Relaxed surfaces of V2O5 (Pmmn)

Miller indices refer to the conventional cell with roughly a = 11.5 Å, b = 3.5 Å, c = 4.3 Å. A slab's termination, or an adsorbate's site, needn't be the most stable one. Unless it was free, the lattice is the bulk crystal's, which may come from another functional.

A (001) slab (30 O and 12 V atoms), relaxed in r2SCAN+rVV10:
42
Lattice="3.535 0 0 0 11.5417 0 0 0 27.2235" pbc="T T F"
O 0.884 6.942 7.303
O 0.884 10.371 7.303
V 0.884 6.936 8.863
V 0.884 10.377 8.863
O 0.884 0.845 9.346
O 2.651 2.885 9.298
O 0.884 4.925 9.346
O 2.651 6.511 9.328
O 0.884 8.656 9.311
O 2.651 10.802 9.328
V 2.651 1.191 9.853
V 2.651 4.58 9.853
O 2.651 1.251 11.427
O 2.651 4.519 11.427
O 0.884 6.927 11.538
O 0.884 10.386 11.538
V 0.884 6.938 13.114
V 0.884 10.375 13.114
O 0.884 8.656 13.536
O 0.884 0.792 13.642
O 0.884 4.978 13.642
O 2.651 6.563 13.582
O 2.651 10.749 13.582
O 2.651 2.885 13.688
V 2.651 1.167 14.11
V 2.651 4.604 14.11
O 2.651 1.156 15.685
O 2.651 4.615 15.685
O 0.884 7.022 15.797
O 0.884 10.29 15.797
V 0.884 6.962 17.371
V 0.884 10.351 17.371
O 0.884 0.74 17.895
O 2.651 2.885 17.913
O 0.884 5.031 17.895
O 2.651 6.616 17.877
O 0.884 8.656 17.925
O 2.651 10.696 17.877
V 2.651 1.165 18.361
V 2.651 4.606 18.361
O 2.651 1.171 19.92
O 2.651 4.6 19.92
